Relaxed surfaces of Ge6Nb4Sb5Hf2Te (P4mm)

Miller indices refer to the conventional cell with roughly a = 3.8 Å, c = 25.1 Å. A slab's termination, or an adsorbate's site, needn't be the most stable one. Unless it was free, the lattice is the bulk crystal's, which may come from another functional.

A (001) slab (6 Ge, 2 Hf, 4 Nb, 5 Sb and 1 Te atoms), relaxed in r2SCAN with the first 10 atoms held:
18
Lattice="3.7669 0 0 0 3.7669 0 0 0 38.0738" pbc="T T F"
Nb 0 0 12.642
Sb 1.883 1.883 13.796
Sb 0 0 15.693
Hf 1.883 1.883 16.903
Ge 1.883 0 19.022
Ge 0 1.883 19.022
Nb 0 0 21.062
Sb 1.883 1.883 22.22
Sb 0 0 24.075
Nb 1.883 1.883 25.237
Sb 0 0 7.436
Nb 1.883 1.883 8.629
Ge 1.883 0 10.628
Ge 0 1.883 10.628
Ge 1.883 0 27.263
Ge 0 1.883 27.263
Hf 0 0 29.36
Te 1.883 1.883 30.714

A (113) slab (30 Ge, 10 Hf, 20 Nb, 25 Sb and 5 Te atoms), relaxed in r2SCAN with the first 24 atoms held:
90
Lattice="5.3273 0 0 2.6636 26.3075 0 0 0 26.4616" pbc="T T F"
Hf 5.327 5.155 11.332
Nb 2.664 13.905 11.326
Nb 5.327 22.745 11.348
Nb 5.327 0.287 12.576
Nb 2.664 9.118 12.595
Hf 5.327 17.846 12.582
Sb 2.664 1.386 12.926
Sb 5.327 10.221 12.947
Te 2.664 18.989 12.947
Ge 1.332 6.769 13.244
Ge 3.995 6.769 13.244
Ge 3.995 15.43 13.21
Ge 6.659 15.43 13.21
Ge 3.995 24.285 13.237
Ge 6.659 24.285 13.237
Sb 5.327 3.193 13.502
Sb 2.664 11.989 13.511
Sb 5.327 20.886 13.551
Hf 2.664 4.346 13.87
Nb 5.327 13.095 13.863
Nb 2.664 21.936 13.886
Nb 5.327 8.309 15.133
Hf 2.664 17.037 15.12
Nb 5.327 25.785 15.113
Te 2.664 20.49 7.472
Sb 2.664 2.588 7.636
Sb 5.327 11.669 7.733
Hf 5.327 19.377 7.734
Nb 5.327 1.783 7.8
Nb 2.664 10.67 7.798
Ge 1.33 8.42 8.136
Ge 3.997 8.42 8.136
Ge 3.998 16.959 8.058
Ge 6.656 16.959 8.058
Ge 4.007 25.824 8.12
Ge 6.647 25.824 8.12
Sb 5.327 4.915 8.254
Sb 2.664 13.646 8.401
Sb 5.327 22.571 8.35
Hf 2.664 5.93 8.821
Nb 5.327 14.656 8.894
Nb 2.664 23.475 8.896
Hf 2.664 18.694 10.019
Nb 2.664 1.063 10.114
Nb 5.327 9.925 10.129
Te 5.327 19.865 10.431
Sb 5.327 2.213 10.452
Sb 2.664 11.055 10.468
Ge 3.992 16.251 10.627
Ge 6.662 16.251 10.627
Ge 1.343 7.596 10.669
Ge 3.984 7.596 10.669
Ge 3.986 25.079 10.676
Ge 6.669 25.079 10.676
Sb 2.664 3.977 10.91
Sb 5.327 12.768 10.967
Sb 2.664 21.665 10.997
Sb 5.327 0.608 15.461
Sb 2.664 9.44 15.482
Te 5.327 18.205 15.552
Ge 1.334 5.962 15.806
Ge 3.994 5.962 15.806
Ge 4.008 14.614 15.806
Ge 6.646 14.614 15.806
Ge 3.991 23.459 15.803
Ge 6.663 23.459 15.803
Sb 2.664 2.359 16.04
Sb 5.327 11.15 15.989
Sb 2.664 20.027 16.017
Nb 2.664 12.292 16.328
Nb 5.327 21.118 16.361
Hf 5.327 3.522 16.459
Nb 2.664 7.564 17.565
Nb 2.664 25.043 17.556
Hf 5.327 16.284 17.659
Sb 5.327 25.978 18.024
Sb 5.327 8.558 18.059
Ge 3.984 13.794 18.333
Ge 6.67 13.794 18.333
Te 2.664 17.321 18.294
Ge 1.361 5.286 18.372
Ge 3.966 5.286 18.372
Ge 4.006 22.68 18.357
Ge 6.649 22.68 18.357
Sb 2.664 10.558 18.719
Nb 5.327 11.542 18.654
Nb 2.664 20.402 18.657
Hf 2.664 2.805 18.769
Sb 5.327 1.664 18.883
Sb 5.327 19.499 18.886

A (103) slab (18 Ge, 6 Hf, 12 Nb, 15 Sb and 3 Te atoms), relaxed in r2SCAN with the first 18 atoms held:
54
Lattice="3.7669 0 0 0 27.4944 0 0 0 24.4312" pbc="T T F"
Sb 1.883 0.552 10.934
Sb 1.883 9.78 10.962
Te 1.883 18.944 10.962
Ge 1.883 15.151 11.318
Ge 1.883 6.09 11.365
Ge 1.883 24.398 11.355
Hf 1.883 3.384 12.211
Nb 0 7.95 12.203
Nb 1.883 12.53 12.202
Hf 0 17.076 12.186
Nb 1.883 21.763 12.233
Nb 0 26.221 12.177
Ge 0 14.377 13.035
Ge 0 5.316 13.082
Ge 0 23.624 13.072
Sb 0 1.507 13.43
Sb 0 10.697 13.442
Sb 0 19.984 13.497
Te 1.883 20.599 7.362
Sb 1.883 2.109 7.54
Sb 1.883 11.417 7.564
Ge 1.883 16.596 7.795
Ge 1.883 7.611 7.906
Ge 1.883 25.798 7.914
Hf 0 18.768 8.706
Nb 0 0.241 8.81
Hf 1.883 4.948 8.839
Nb 0 9.518 8.842
Nb 1.883 14.125 8.901
Nb 1.883 23.234 8.916
Ge 0 16.018 9.493
Ge 0 6.912 9.577
Ge 0 25.124 9.575
Sb 0 3.027 9.897
Sb 0 12.255 9.958
Sb 0 21.509 10.051
Sb 1.883 8.247 14.44
Sb 1.883 26.499 14.424
Te 1.883 17.428 14.463
Ge 1.883 13.573 14.848
Ge 1.883 4.5 14.878
Ge 1.883 22.8 14.855
Nb 0 6.391 15.494
Nb 0 24.664 15.505
Nb 1.883 10.974 15.569
Hf 0 15.543 15.55
Nb 1.883 20.154 15.618
Hf 1.883 1.811 15.652
Ge 0 12.893 16.525
Ge 0 22.075 16.522
Ge 0 3.932 16.575
Sb 0 9.082 16.84
Sb 0 27.224 16.895
Sb 0 18.353 17.013

A (110) slab (24 Ge, 8 Hf, 16 Nb, 20 Sb and 4 Te atoms), relaxed in r2SCAN:
72
Lattice="5.3273 0 0 0 25.0646 0 0 0 25.6545" pbc="T T F"
Ge 1.399 16.464 7.74
Ge 3.954 8.522 7.77
Ge 1.298 25.006 7.857
Sb 2.6 5.243 8.54
Te 5.325 19.826 8.477
Sb 2.723 22.061 8.606
Sb 5.206 2.869 8.717
Sb 0.051 11.463 8.708
Sb 2.735 13.588 8.712
Hf 5.262 6.287 8.907
Hf 2.659 18.729 8.897
Nb 2.519 2.001 9.037
Nb 2.712 10.447 9.027
Nb 0.072 14.61 9.024
Nb 0.069 22.968 9.031
Ge 3.961 25.021 9.916
Ge 1.323 8.431 10.003
Ge 4.022 16.62 10.019
Ge 3.985 8.421 10.287
Ge 1.358 16.626 10.263
Ge 1.304 25.025 10.356
Hf 2.629 6.226 11.447
Te 2.682 19.968 11.444
Nb 5.275 2.01 11.522
Sb 2.61 3.165 11.522
Sb 5.282 5.037 11.466
Nb 0.032 10.446 11.521
Sb 2.692 11.624 11.52
Sb 0.043 13.422 11.515
Nb 2.715 14.608 11.524
Hf 0.022 18.785 11.461
Sb 0.01 21.88 11.523
Nb 2.679 22.972 11.501
Ge 1.339 8.389 12.721
Ge 4.037 16.648 12.734
Ge 3.973 25.03 12.695
Ge 4.003 8.389 12.934
Ge 1.373 16.648 12.921
Ge 1.31 25.03 12.96
Nb 2.612 2.01 14.133
Sb 5.273 3.165 14.133
Nb 2.695 10.446 14.133
Sb 0.029 11.624 14.134
Sb 2.706 13.422 14.14
Nb 0.051 14.608 14.131
Sb 2.674 21.88 14.131
Sb 2.618 5.037 14.188
Hf 5.292 6.226 14.208
Hf 2.685 18.785 14.193
Te 0.019 19.968 14.21
Nb 0.015 22.972 14.154
Ge 3.967 25.025 15.299
Ge 1.322 8.421 15.367
Ge 4.022 16.626 15.391
Ge 1.359 16.62 15.636
Ge 3.987 8.431 15.652
Ge 1.298 25.021 15.739
Nb 5.183 2.001 16.618
Nb 0.048 10.447 16.627
Nb 2.736 14.61 16.631
Nb 2.733 22.968 16.623
Hf 2.598 6.287 16.747
Hf 5.323 18.729 16.758
Sb 2.543 2.869 16.938
Sb 2.715 11.463 16.947
Sb 0.072 13.588 16.943
Sb 0.059 22.061 17.048
Sb 5.264 5.243 17.115
Te 2.661 19.826 17.177
Ge 3.961 25.006 17.798
Ge 1.29 8.522 17.885
Ge 4.063 16.464 17.914

A (112) slab (24 Ge, 8 Hf, 16 Nb, 20 Sb and 4 Te atoms), relaxed in r2SCAN with the first 29 atoms held:
72
Lattice="5.3273 0 0 0 25.6244 0 0 0 25.4358" pbc="T T F"
Sb 2.664 20.889 10.769
Nb 0 9.084 10.983
Ge 1.332 15.426 10.969
Ge 3.995 15.426 10.969
Nb 0 21.967 10.998
Sb 2.664 10.217 11.224
Sb 0 12.032 11.609
Nb 2.664 0.295 11.838
Ge 1.332 6.811 11.861
Ge 3.995 6.811 11.861
Nb 2.664 13.168 11.851
Sb 0 1.423 12.078
Sb 2.664 3.278 12.472
Hf 0 4.462 12.724
Hf 0 17.214 12.711
Ge 1.332 23.687 12.725
Ge 3.995 23.687 12.725
Te 2.664 18.388 12.96
Sb 0 20.335 13.374
Nb 2.664 8.53 13.588
Ge 1.332 14.872 13.575
Ge 3.995 14.872 13.575
Nb 2.664 21.413 13.603
Sb 0 9.663 13.829
Sb 2.664 11.478 14.215
Nb 0 25.365 14.443
Ge 1.332 6.258 14.467
Ge 3.995 6.258 14.467
Nb 0 12.614 14.456
Te 2.655 19.252 7.345
Hf 5.325 18.199 7.735
Ge 4.013 24.645 7.768
Sb 0.051 21.708 7.974
Ge 1.322 15.852 8.328
Ge 4.003 15.85 8.336
Sb 5.325 10.522 8.425
Nb 2.662 9.561 8.625
Nb 2.737 22.461 8.567
Sb 2.664 12.63 8.953
Ge 1.323 7.365 9.225
Ge 3.997 7.364 9.227
Sb 2.597 1.75 9.303
Nb 5.253 0.799 9.399
Nb 0 13.657 9.351
Sb 5.322 3.963 9.701
Ge 1.333 24.249 9.948
Hf 2.661 17.786 10.076
Hf 2.657 4.988 10.163
Ge 3.994 24.197 10.226
Te 5.325 19.002 10.35
Sb 2.659 0.888 14.645
Sb 5.325 2.674 15.059
Ge 1.34 23.151 15.221
Hf 2.674 16.71 15.293
Hf 2.662 3.883 15.404
Ge 3.993 23.088 15.522
Te 0.01 17.8 15.838
Nb 0.082 20.892 16.028
Nb 5.326 8.029 16.097
Ge 1.334 14.329 16.218
Ge 4.002 14.327 16.216
Sb 2.73 19.918 16.251
Sb 2.662 9.051 16.485
Nb 2.666 12.128 16.813
Nb 2.58 24.902 16.872
Sb 0.002 11.178 17.014
Ge 1.3 5.837 17.071
Ge 4.025 5.838 17.084
Sb 5.258 0.093 17.359
Ge 1.354 22.618 17.648
Hf 5.321 3.391 17.714
Sb 2.663 2.315 18.018

A (112) slab (24 Ge, 8 Hf, 16 Nb, 20 Sb and 4 Te atoms), relaxed in r2SCAN with the first 29 atoms held:
72
Lattice="5.3273 0 0 0 25.6244 0 0 0 25.4345" pbc="T T F"
Sb 2.664 20.889 10.769
Nb 0 9.084 10.983
Ge 1.332 15.426 10.969
Ge 3.995 15.426 10.969
Nb 0 21.967 10.998
Sb 2.664 10.217 11.224
Sb 0 12.032 11.609
Nb 2.664 0.295 11.838
Ge 1.332 6.811 11.861
Ge 3.995 6.811 11.861
Nb 2.664 13.168 11.851
Sb 0 1.423 12.078
Sb 2.664 3.278 12.472
Hf 0 4.462 12.724
Hf 0 17.214 12.711
Ge 1.332 23.687 12.725
Ge 3.995 23.687 12.725
Te 2.664 18.388 12.96
Sb 0 20.335 13.374
Nb 2.664 8.53 13.588
Ge 1.332 14.872 13.575
Ge 3.995 14.872 13.575
Nb 2.664 21.413 13.603
Sb 0 9.663 13.829
Sb 2.664 11.478 14.215
Nb 0 25.365 14.443
Ge 1.332 6.258 14.467
Ge 3.995 6.258 14.467
Nb 0 12.614 14.456
Te 2.664 19.145 7.308
Ge 1.338 24.741 7.641
Ge 3.989 24.741 7.641
Hf 0 18.117 7.727
Sb 0 21.801 7.995
Ge 1.327 15.806 8.33
Ge 4.001 15.806 8.33
Sb 0 10.511 8.418
Nb 2.664 22.553 8.55
Nb 2.664 9.555 8.623
Sb 2.664 12.618 8.961
Ge 1.327 7.363 9.222
Ge 4 7.363 9.222
Nb 0 0.77 9.348
Sb 2.664 1.784 9.366
Nb 0 13.636 9.357
Sb 0 3.981 9.697
Hf 2.664 17.778 10.072
Hf 2.664 4.991 10.173
Ge 1.328 24.216 10.189
Ge 3.999 24.216 10.189
Te 0 19.002 10.316
Sb 2.664 0.909 14.626
Sb 0 2.681 15.047
Hf 2.664 16.728 15.285
Hf 2.664 3.89 15.398
Ge 1.339 23.1 15.478
Ge 3.988 23.1 15.478
Te 0 17.789 15.873
Nb 0 20.854 15.956
Nb 0 8.03 16.097
Ge 1.328 14.331 16.222
Ge 4 14.331 16.222
Sb 2.664 19.841 16.187
Sb 2.664 9.045 16.486
Nb 2.664 12.132 16.81
Nb 2.664 24.988 16.813
Sb 0 11.195 17.018
Ge 1.305 5.841 17.077
Ge 4.022 5.841 17.077
Sb 0 0.157 17.339
Hf 0 3.386 17.701
Sb 2.664 2.333 18.021

A (111) slab (24 Ge, 8 Hf, 16 Nb, 20 Sb and 4 Te atoms), relaxed in r2SCAN with the first 26 atoms held:
72
Lattice="5.3273 0 0 2.6636 25.2057 0 0 0 25.1577" pbc="T T F"
Nb 5.327 22.613 10.602
Nb 5.327 1.425 11.029
Sb 2.664 2.573 11.151
Ge 3.995 16.104 11.25
Ge 6.659 16.104 11.25
Sb 5.327 4.458 11.352
Hf 2.664 5.662 11.48
Nb 5.327 9.798 11.919
Sb 2.664 10.949 12.041
Ge 3.995 24.502 12.142
Ge 6.659 24.502 12.142
Sb 5.327 12.794 12.238
Nb 2.664 13.949 12.36
Hf 5.327 18.063 12.797
Te 2.664 19.256 12.924
Ge 1.332 7.628 13.028
Ge 3.995 7.628 13.028
Sb 5.327 21.236 13.135
Nb 2.664 22.332 13.251
Nb 2.664 1.144 13.678
Sb 5.327 2.292 13.8
Ge 3.995 15.823 13.899
Ge 6.659 15.823 13.899
Sb 2.664 4.177 14
Hf 5.327 5.38 14.128
Nb 2.664 9.516 14.568
Te 2.664 19.635 7.233
Hf 5.327 18.629 7.746
Sb 5.327 21.876 7.693
Ge 1.358 8.22 7.882
Ge 3.969 8.22 7.882
Nb 2.664 22.737 8.226
Sb 5.327 2.679 8.394
Sb 2.664 4.901 8.485
Nb 2.664 1.726 8.611
Ge 4.011 16.299 8.574
Ge 6.643 16.299 8.574
Hf 5.327 5.962 8.857
Sb 5.327 11.095 9.261
Ge 3.991 24.759 9.341
Ge 6.664 24.759 9.341
Nb 2.664 10.03 9.387
Sb 2.664 13.134 9.522
Nb 5.327 14.223 9.813
Hf 2.664 18.366 10.115
Te 5.327 19.605 10.301
Ge 1.334 7.912 10.438
Ge 3.993 7.912 10.438
Sb 2.664 21.457 10.53
Sb 5.327 10.728 14.649
Ge 3.992 24.222 14.724
Ge 6.662 24.222 14.724
Sb 2.664 12.475 14.808
Nb 5.327 13.664 14.93
Hf 2.664 17.794 15.41
Ge 1.333 7.386 15.838
Ge 3.994 7.386 15.838
Te 5.327 18.951 15.832
Nb 5.327 22.108 15.755
Sb 2.664 21.198 16.04
Nb 5.327 0.851 16.203
Sb 2.664 1.824 16.505
Hf 2.664 5.058 16.616
Ge 3.997 15.524 16.579
Ge 6.658 15.524 16.579
Sb 5.327 4.001 16.926
Nb 5.327 9.363 16.946
Nb 2.664 13.377 17.334
Ge 4.003 23.934 17.301
Ge 6.652 23.934 17.301
Sb 2.664 10.205 17.424
Sb 5.327 12.549 17.659

A (112) slab (24 Ge, 8 Hf, 16 Nb, 20 Sb and 4 Te atoms), relaxed in r2SCAN with the first 26 atoms held:
72
Lattice="5.3273 0 0 0 25.6244 0 0 0 25.0079" pbc="T T F"
Sb 2.664 10.217 10.56
Sb 0 12.032 10.946
Nb 2.664 0.295 11.175
Ge 1.332 6.811 11.198
Ge 3.995 6.811 11.198
Nb 2.664 13.168 11.187
Sb 0 1.423 11.414
Sb 2.664 3.278 11.809
Hf 0 17.214 12.048
Hf 0 4.462 12.06
Ge 1.332 23.687 12.062
Ge 3.995 23.687 12.062
Te 2.664 18.388 12.297
Sb 0 20.335 12.711
Nb 2.664 8.53 12.925
Ge 1.332 14.872 12.911
Ge 3.995 14.872 12.911
Nb 2.664 21.413 12.94
Sb 0 9.663 13.166
Sb 2.664 11.478 13.551
Ge 1.332 6.258 13.804
Ge 3.995 6.258 13.804
Nb 0 12.614 13.793
Nb 0 25.365 13.78
Sb 2.664 0.87 14.02
Sb 0 2.724 14.414
Sb 0 22.124 7.329
Sb 0 10.496 7.802
Ge 1.318 15.838 7.797
Ge 4.009 15.838 7.797
Nb 2.664 9.552 7.981
Nb 2.664 22.541 7.995
Sb 2.664 12.739 8.25
Ge 1.331 7.352 8.557
Ge 3.996 7.352 8.557
Sb 2.664 1.808 8.669
Nb 0 13.657 8.694
Nb 0 0.837 8.778
Sb 0 3.973 9.039
Ge 1.33 24.267 9.426
Ge 3.998 24.267 9.426
Hf 2.664 4.974 9.517
Hf 2.664 17.686 9.466
Te 0 18.904 9.451
Sb 2.664 20.785 9.991
Ge 1.32 15.391 10.339
Ge 4.008 15.391 10.339
Nb 0 9.07 10.384
Nb 0 21.955 10.367
Ge 1.341 23.151 14.597
Ge 3.986 23.151 14.597
Hf 2.664 3.889 14.746
Hf 2.664 16.669 14.73
Te 0 17.917 15.049
Nb 0 8.018 15.428
Nb 0 20.976 15.442
Ge 1.319 14.228 15.593
Ge 4.008 14.228 15.593
Sb 2.664 19.999 15.565
Sb 2.664 9.032 15.832
Nb 2.664 12.048 16.175
Sb 0 11.027 16.306
Nb 2.664 24.839 16.268
Ge 1.297 5.844 16.43
Ge 4.03 5.844 16.43
Sb 0 0.132 16.669
Hf 0 3.4 17.073
Hf 0 16.033 17.066
Ge 1.321 22.643 17.136
Ge 4.007 22.643 17.136
Sb 2.664 2.318 17.374
Te 2.664 16.816 17.844
